Relaxed structures from a DFT study of interstitial W at the 30° Shockley partial in Si (Fd-3m)

They can include metastable forms and reference structures, such as a clean host or a free molecule. Learned potentials proposed many of the starting structures, and made any amorphous part.

The defect in the dipole's cell (Si576W), relaxed in r2SCAN:
577
Lattice="20.5541 -18.8822 0.9265 19.5229 18.8822 -0.7957 0 0 15.3992" pbc="T T T"
Si 11.993 9.029 -0.321
Si 27.568 9.818 -0.261
Si 16.501 5.889 -0.152
Si 25.388 6.669 -0.172
Si 25.362 9.018 -0.184
Si 14.233 9.81 -0.205
Si 14.258 12.177 -0.184
Si 16.551 3.532 -0.086
Si 23.226 3.529 -0.073
Si 23.176 5.882 -0.123
Si 18.726 6.668 -0.123
Si 18.707 9.025 -0.139
Si 20.931 9.807 -0.134
Si 20.939 12.164 -0.105
Si 23.159 12.948 -0.131
Si 16.499 12.957 -0.116
Si 23.193 15.305 -0.066
Si 21.018 2.74 -0.048
Si 16.555 15.317 -0.042
Si 18.798 16.109 -0.018
Si 12.379 -0.412 0.14
Si 18.913 -0.399 0.08
Si 14.551 0.389 0.067
Si 21.118 0.386 0.06
Si 25.758 -2.747 0.25
Si 12.422 -2.779 0.265
Si 28.086 -6.663 0.4
Si 10.286 -6.031 0.433
Si 10.282 -3.724 0.435
Si 30.325 -3.451 0.437
Si 30.321 -5.84 0.499
Si 8.049 -6.731 0.558
Si 5.877 -2.775 0.671
Si 32.595 -2.728 0.814
Si 5.951 -0.393 0.849
Si 3.786 0.409 0.94
Si 39.545 -0.405 1.067
Si 37.354 0.402 1.119
Si 4.065 2.764 1.161
Si 6.333 3.53 1.242
Si 32.799 -0.39 1.275
Si 6.378 5.894 1.317
Si 33.133 3.579 1.387
Si 33.169 5.961 1.48
Si 8.627 6.647 1.516
Si 30.889 2.828 1.62
Si 28.722 6.698 1.617
Si 28.688 9.04 1.635
Si 10.876 9.841 1.576
Si 9.185 -0.624 1.717
Si 10.95 2.693 1.679
Si 13.137 5.88 1.679
Si 26.517 5.897 1.741
Si 15.357 9.031 1.735
Si 13.174 3.516 1.761
Si 26.551 3.545 1.775
Si 19.845 5.881 1.811
Si 15.368 6.669 1.757
Si 22.063 6.663 1.802
Si 22.039 9.016 1.788
Si 17.589 9.811 1.782
Si 24.255 9.797 1.751
Si 24.254 12.146 1.776
Si 17.606 12.171 1.81
Si 19.836 12.955 1.828
Si 28.821 -0.392 1.939
Si 24.478 0.389 1.936
Si 17.68 2.744 1.862
Si 24.351 2.744 1.85
Si 19.897 3.527 1.867
Si 19.885 15.312 1.899
Si 22.111 16.107 1.883
Si 15.596 -0.4 2.041
Si 22.272 -0.401 1.975
Si 11.246 0.367 2.037
Si 17.802 0.391 2.003
Si 17.968 -16.111 2.092
Si 20.194 -15.317 2.074
Si 20.245 -12.961 2.149
Si 20.178 -3.535 2.111
Si 15.725 -2.754 2.127
Si 22.395 -2.753 2.116
Si 15.847 -12.165 2.21
Si 22.473 -12.179 2.165
Si 15.83 -9.815 2.225
Si 22.488 -9.82 2.195
Si 18.043 -9.025 2.191
Si 24.72 -9.042 2.242
Si 18.018 -6.673 2.178
Si 24.707 -6.681 2.22
Si 13.572 -5.907 2.242
Si 20.234 -5.889 2.168
Si 13.527 -3.554 2.192
Si 26.898 -3.533 2.216
Si 11.375 -9.057 2.327
Si 26.938 -5.895 2.298
Si 9.169 -2.884 2.328
Si 29.122 -2.715 2.295
Si 30.878 0.593 2.272
Si 29.201 -9.852 2.4
Si 11.373 -6.719 2.368
Si 31.449 -6.659 2.46
Si 6.943 -5.96 2.501
Si 6.961 -3.62 2.546
Si 33.698 -5.905 2.657
Si 33.739 -3.541 2.729
Si 7.255 0.365 2.697
Si 36.003 -2.762 2.813
Si 2.714 -0.406 2.858
Si 0.524 0.401 2.91
Si 36.269 -0.4 3.035
Si 34.093 0.395 3.119
Si 7.478 2.706 3.15
Si 34.208 2.754 3.319
W 32.026 4.444 3.444
Si 32.069 6.837 3.447
Si 9.748 3.433 3.535
Si 29.713 3.663 3.541
Si 9.754 5.824 3.475
Si 11.993 9.03 3.53
Si 29.793 6.006 3.562
Si 11.989 6.649 3.576
Si 14.231 9.815 3.648
Si 27.584 9.802 3.586
Si 14.318 2.736 3.727
Si 27.603 2.728 3.717
Si 16.495 5.884 3.698
Si 23.187 5.882 3.723
Si 18.722 6.666 3.727
Si 25.4 6.671 3.674
Si 18.706 9.024 3.709
Si 25.369 9.021 3.665
Si 20.931 9.808 3.715
Si 14.252 12.184 3.671
Si 20.945 12.165 3.741
Si 23.167 12.95 3.716
Si 16.493 12.959 3.736
Si 27.687 0.367 3.841
Si 21.028 2.742 3.8
Si 16.543 3.526 3.766
Si 23.236 3.528 3.774
Si 16.543 15.32 3.811
Si 23.214 15.308 3.779
Si 18.784 16.11 3.837
Si 18.956 -0.395 3.918
Si 25.51 -0.411 3.913
Si 14.438 0.386 3.948
Si 21.161 0.389 3.898
Si 21.277 -16.114 3.992
Si 16.876 -15.298 4.027
Si 23.52 -15.322 4.019
Si 19.058 -2.749 4.026
Si 12.226 -0.43 4.046
Si 16.933 -12.953 4.115
Si 23.578 -12.963 4.094
Si 19.147 -12.17 4.086
Si 19.148 -9.814 4.113
Si 21.371 -9.034 4.117
Si 21.35 -6.678 4.102
Si 16.907 -5.889 4.105
Si 23.574 -5.902 4.13
Si 16.85 -3.537 4.052
Si 23.52 -3.547 4.064
Si 12.415 -2.776 4.123
Si 25.739 -2.756 4.104
Si 25.82 -12.188 4.159
Si 12.501 -9.754 4.244
Si 25.844 -9.821 4.181
Si 14.735 -9.025 4.163
Si 14.697 -6.676 4.156
Si 28.091 -6.662 4.249
Si 28.084 -9.041 4.297
Si 10.243 -5.916 4.294
Si 30.329 -5.843 4.347
Si 10.224 -3.554 4.3
Si 30.34 -3.455 4.284
Si 8.046 -6.732 4.408
Si 5.918 -2.793 4.513
Si 6.131 -0.431 4.635
Si 32.623 -2.738 4.652
Si 3.923 0.391 4.743
Si 30.925 0.616 4.712
Si 32.972 -0.403 5.019
Si 39.485 -0.403 4.953
Si 37.291 0.403 5.016
Si 4.084 2.755 5
Si 6.347 3.519 5.075
Si 6.387 5.888 5.158
Si 30.941 2.848 5.407
Si 33.192 3.593 5.355
Si 33.154 5.991 5.375
Si 8.632 6.646 5.362
Si 10.875 9.842 5.427
Si 10.923 2.68 5.544
Si 13.128 5.869 5.532
Si 28.708 6.699 5.52
Si 28.684 9.04 5.506
Si 13.159 3.501 5.615
Si 26.504 5.897 5.599
Si 15.362 6.661 5.607
Si 22.064 6.663 5.646
Si 15.356 9.025 5.582
Si 22.038 9.016 5.635
Si 17.589 9.807 5.63
Si 24.253 9.795 5.6
Si 24.25 12.144 5.629
Si 28.983 -0.357 5.698
Si 17.684 2.745 5.707
Si 24.337 2.742 5.712
Si 19.9 3.528 5.713
Si 26.533 3.546 5.651
Si 19.846 5.882 5.657
Si 17.61 12.167 5.655
Si 19.84 12.953 5.674
Si 19.893 15.311 5.74
Si 22.122 16.107 5.722
Si 15.632 -0.401 5.845
Si 17.828 0.393 5.823
Si 24.44 0.389 5.835
Si 17.949 -16.11 5.937
Si 20.181 -15.317 5.929
Si 22.244 -0.403 5.856
Si 20.241 -12.96 6.004
Si 15.84 -12.155 6.047
Si 22.47 -12.174 6.02
Si 22.488 -9.814 6.046
Si 18.043 -9.022 6.043
Si 18.016 -6.671 6.034
Si 20.232 -5.89 6.021
Si 13.533 -3.557 6.04
Si 20.175 -3.536 5.965
Si 15.731 -2.755 5.969
Si 22.39 -2.755 5.97
Si 11.089 0.348 5.987
Si 15.83 -9.809 6.084
Si 24.722 -9.034 6.094
Si 24.715 -6.671 6.07
Si 13.576 -5.91 6.087
Si 26.949 -5.88 6.145
Si 26.916 -3.511 6.063
Si 29.153 -2.69 6.132
Si 29.202 -9.853 6.249
Si 11.374 -9.061 6.196
Si 11.376 -6.725 6.178
Si 31.445 -6.657 6.314
Si 9.143 -2.874 6.306
Si 6.937 -5.962 6.354
Si 6.943 -3.625 6.424
Si 33.691 -5.898 6.517
Si 33.729 -3.529 6.597
Si 7.09 0.394 6.65
Si 35.993 -2.765 6.673
Si 2.776 -0.405 6.654
Si 0.582 0.399 6.718
Si 36.153 -0.4 6.93
Si 9.141 -0.621 6.96
Si 33.939 0.407 7.038
Si 7.449 2.723 7.02
Si 34.201 2.762 7.226
Si 9.747 5.83 7.329
Si 32.014 6.728 7.291
Si 9.733 3.441 7.391
Si 29.843 3.564 7.375
Si 29.825 5.915 7.409
Si 11.985 6.649 7.427
Si 11.993 9.029 7.379
Si 27.566 9.818 7.435
Si 16.501 5.888 7.547
Si 25.382 6.668 7.526
Si 25.36 9.017 7.517
Si 14.233 9.81 7.495
Si 14.259 12.177 7.515
Si 27.846 0.422 7.635
Si 14.332 2.736 7.573
Si 27.659 2.768 7.562
Si 16.551 3.532 7.613
Si 23.222 3.529 7.629
Si 23.171 5.882 7.576
Si 18.726 6.668 7.575
Si 18.707 9.025 7.559
Si 20.931 9.806 7.565
Si 20.939 12.163 7.593
Si 23.159 12.948 7.568
Si 16.501 12.954 7.582
Si 23.193 15.304 7.633
Si 25.635 -0.395 7.732
Si 21.015 2.74 7.653
Si 16.558 15.313 7.655
Si 18.801 16.107 7.681
Si 21.288 -16.115 7.834
Si 12.379 -0.412 7.839
Si 18.913 -0.399 7.781
Si 14.551 0.389 7.766
Si 21.117 0.386 7.761
Si 16.89 -15.307 7.896
Si 23.53 -15.324 7.859
Si 23.584 -12.964 7.938
Si 19.14 -12.171 7.939
Si 16.84 -3.538 7.904
Si 23.532 -3.535 7.912
Si 19.048 -2.751 7.878
Si 16.918 -12.951 7.964
Si 25.826 -12.194 8.004
Si 19.15 -9.814 7.964
Si 25.846 -9.825 8.028
Si 14.708 -9.035 8.016
Si 21.373 -9.031 7.968
Si 14.683 -6.685 8.01
Si 21.356 -6.673 7.952
Si 16.893 -5.891 7.957
Si 23.582 -5.893 7.979
Si 12.422 -2.779 7.965
Si 25.758 -2.745 7.95
Si 12.492 -9.813 8.108
Si 28.084 -9.041 8.146
Si 28.088 -6.66 8.1
Si 10.285 -6.031 8.14
Si 10.282 -3.724 8.137
Si 30.327 -3.444 8.14
Si 30.323 -5.836 8.2
Si 8.048 -6.731 8.255
Si 5.877 -2.775 8.37
Si 32.597 -2.717 8.523
Si 5.951 -0.393 8.547
Si 3.786 0.408 8.639
Si 39.551 -0.407 8.764
Si 37.36 0.399 8.816
Si 4.065 2.763 8.859
Si 6.333 3.529 8.941
Si 32.816 -0.376 8.981
Si 6.38 5.894 9.016
Si 33.105 3.62 9.149
Si 33.132 5.957 9.187
Si 8.628 6.647 9.216
Si 30.899 2.876 9.341
Si 28.695 6.722 9.322
Si 28.686 9.059 9.335
Si 10.876 9.84 9.276
Si 9.184 -0.624 9.416
Si 10.951 2.693 9.378
Si 13.137 5.879 9.378
Si 26.501 5.897 9.442
Si 15.358 9.029 9.433
Si 13.174 3.516 9.46
Si 26.544 3.544 9.489
Si 19.842 5.882 9.51
Si 15.369 6.668 9.456
Si 22.059 6.664 9.502
Si 22.037 9.016 9.487
Si 17.59 9.81 9.481
Si 24.253 9.798 9.451
Si 24.254 12.147 9.475
Si 17.607 12.17 9.51
Si 19.837 12.953 9.528
Si 28.828 -0.379 9.642
Si 24.476 0.391 9.639
Si 17.679 2.744 9.562
Si 24.347 2.745 9.553
Si 19.895 3.527 9.568
Si 19.887 15.311 9.599
Si 22.113 16.106 9.582
Si 15.596 -0.4 9.741
Si 22.272 -0.401 9.676
Si 11.246 0.367 9.736
Si 17.801 0.391 9.703
Si 17.976 -16.115 9.796
Si 20.199 -15.318 9.778
Si 20.178 -3.535 9.811
Si 15.725 -2.753 9.827
Si 22.395 -2.753 9.816
Si 20.245 -12.961 9.851
Si 15.823 -12.155 9.904
Si 22.475 -12.178 9.867
Si 15.823 -9.807 9.93
Si 22.489 -9.819 9.895
Si 18.04 -9.025 9.891
Si 24.721 -9.04 9.942
Si 18.016 -6.673 9.879
Si 24.709 -6.678 9.92
Si 13.57 -5.906 9.943
Si 20.233 -5.89 9.868
Si 13.527 -3.553 9.892
Si 26.901 -3.527 9.916
Si 26.94 -5.89 9.998
Si 9.168 -2.883 10.029
Si 29.125 -2.705 9.996
Si 30.887 0.616 9.957
Si 29.202 -9.852 10.099
Si 11.384 -9.057 10.056
Si 11.373 -6.722 10.076
Si 31.45 -6.659 10.159
Si 6.943 -5.959 10.2
Si 6.961 -3.62 10.245
Si 33.7 -5.906 10.357
Si 33.744 -3.541 10.431
Si 7.255 0.365 10.396
Si 36.012 -2.773 10.513
Si 2.716 -0.407 10.558
Si 0.525 0.399 10.61
Si 36.289 -0.417 10.735
Si 34.124 0.383 10.827
Si 7.478 2.706 10.849
Si 34.202 2.764 11.009
Si 32.029 6.72 11.133
Si 9.748 3.432 11.234
Si 29.789 3.718 11.235
Si 9.754 5.824 11.175
Si 29.79 6.026 11.249
Si 11.993 9.029 11.229
Si 11.989 6.649 11.276
Si 14.232 9.812 11.346
Si 27.581 9.811 11.288
Si 14.318 2.736 11.427
Si 27.652 2.769 11.411
Si 16.495 5.884 11.398
Si 23.182 5.882 11.425
Si 18.721 6.666 11.427
Si 25.392 6.673 11.376
Si 18.706 9.024 11.41
Si 25.368 9.023 11.366
Si 20.93 9.807 11.415
Si 14.253 12.181 11.369
Si 20.945 12.165 11.442
Si 16.495 12.955 11.437
Si 23.168 12.95 11.416
Si 27.695 0.402 11.538
Si 21.025 2.742 11.501
Si 16.543 3.526 11.466
Si 23.233 3.528 11.476
Si 16.547 15.315 11.514
Si 23.214 15.308 11.479
Si 18.787 16.107 11.538
Si 18.955 -0.396 11.618
Si 25.523 -0.399 11.611
Si 14.438 0.386 11.648
Si 21.159 0.389 11.598
Si 21.281 -16.116 11.695
Si 16.885 -15.311 11.74
Si 23.523 -15.322 11.72
Si 19.056 -2.749 11.726
Si 12.226 -0.429 11.746
Si 16.918 -12.956 11.811
Si 23.581 -12.963 11.793
Si 19.139 -12.172 11.784
Si 19.147 -9.815 11.813
Si 21.371 -9.034 11.816
Si 21.35 -6.677 11.802
Si 16.903 -5.892 11.804
Si 23.576 -5.898 11.829
Si 16.848 -3.54 11.751
Si 23.524 -3.542 11.764
Si 12.415 -2.775 11.823
Si 25.744 -2.747 11.803
Si 25.822 -12.188 11.859
Si 12.508 -9.832 11.947
Si 25.845 -9.821 11.88
Si 14.714 -9.029 11.865
Si 14.693 -6.68 11.856
Si 28.092 -6.661 11.949
Si 28.085 -9.041 11.997
Si 10.243 -5.912 11.997
Si 30.33 -5.843 12.045
Si 10.224 -3.552 12.001
Si 30.342 -3.455 11.983
Si 8.045 -6.726 12.109
Si 5.918 -2.794 12.213
Si 6.131 -0.432 12.335
Si 32.626 -2.738 12.351
Si 3.923 0.39 12.444
Si 30.933 0.612 12.413
Si 32.982 -0.408 12.721
Si 39.49 -0.407 12.655
Si 37.297 0.396 12.72
Si 4.087 2.754 12.7
Si 6.349 3.519 12.775
Si 33.127 3.619 12.945
Si 6.388 5.887 12.858
Si 33.14 5.954 13.034
Si 30.93 2.865 13.062
Si 8.633 6.645 13.061
Si 10.875 9.841 13.126
Si 10.923 2.68 13.244
Si 13.128 5.869 13.232
Si 28.699 6.72 13.211
Si 28.689 9.057 13.207
Si 13.159 3.501 13.315
Si 26.543 3.544 13.337
Si 26.502 5.897 13.297
Si 15.362 6.661 13.307
Si 22.063 6.663 13.348
Si 15.356 9.024 13.282
Si 22.037 9.016 13.336
Si 17.589 9.807 13.331
Si 24.252 9.797 13.301
Si 24.249 12.145 13.33
Si 28.987 -0.36 13.388
Si 17.684 2.745 13.408
Si 24.345 2.745 13.409
Si 19.899 3.528 13.414
Si 19.845 5.882 13.358
Si 17.61 12.167 13.358
Si 19.84 12.953 13.375
Si 19.893 15.31 13.443
Si 22.122 16.107 13.423
Si 15.631 -0.401 13.545
Si 17.827 0.393 13.523
Si 24.442 0.391 13.532
Si 17.957 -16.117 13.649
Si 20.186 -15.318 13.632
Si 22.246 -0.402 13.554
Si 20.242 -12.96 13.7
Si 22.471 -12.174 13.717
Si 22.489 -9.815 13.745
Si 18.04 -9.025 13.743
Si 18.014 -6.673 13.732
Si 20.231 -5.891 13.721
Si 13.534 -3.557 13.74
Si 20.175 -3.537 13.664
Si 15.731 -2.755 13.669
Si 22.39 -2.755 13.669
Si 11.089 0.348 13.686
Si 15.828 -12.154 13.753
Si 15.825 -9.806 13.779
Si 24.722 -9.035 13.793
Si 24.715 -6.671 13.769
Si 13.576 -5.91 13.786
Si 26.949 -5.881 13.844
Si 26.916 -3.513 13.761
Si 29.152 -2.693 13.83
Si 29.202 -9.854 13.948
Si 11.389 -9.07 13.877
Si 11.379 -6.732 13.874
Si 31.445 -6.659 14.013
Si 9.141 -2.871 14.005
Si 6.936 -5.961 14.057
Si 6.942 -3.624 14.125
Si 33.692 -5.903 14.213
Si 33.73 -3.537 14.293
Si 7.089 0.394 14.35
Si 35.991 -2.766 14.373
Si 2.776 -0.405 14.355
Si 0.582 0.399 14.421
Si 36.149 -0.401 14.632
Si 9.14 -0.62 14.661
Si 33.934 0.408 14.74
Si 7.449 2.724 14.72
Si 34.172 2.77 14.836
Si 9.747 5.83 15.029
Si 32.03 6.702 14.988
Si 9.733 3.441 15.091
Si 29.857 3.555 15.066
Si 29.833 5.906 15.088
Si 11.985 6.649 15.127
Si 27.671 2.764 15.25
Si 27.85 0.417 15.329
Si 14.331 2.736 15.273
Si 25.637 -0.396 15.428
Si 21.292 -16.115 15.536
Si 16.872 -15.311 15.595
Si 23.532 -15.324 15.558
Si 23.584 -12.965 15.636
Si 19.142 -12.172 15.632
Si 16.84 -3.539 15.603
Si 23.532 -3.536 15.611
Si 19.048 -2.752 15.577
Si 16.922 -12.956 15.661
Si 25.826 -12.195 15.703
Si 19.15 -9.815 15.662
Si 25.846 -9.826 15.727
Si 14.71 -9.038 15.716
Si 21.373 -9.032 15.666
Si 14.683 -6.687 15.708
Si 21.356 -6.674 15.651
Si 16.893 -5.893 15.656
Si 23.582 -5.893 15.678
Si 12.499 -9.831 15.793
Si 28.084 -9.043 15.845
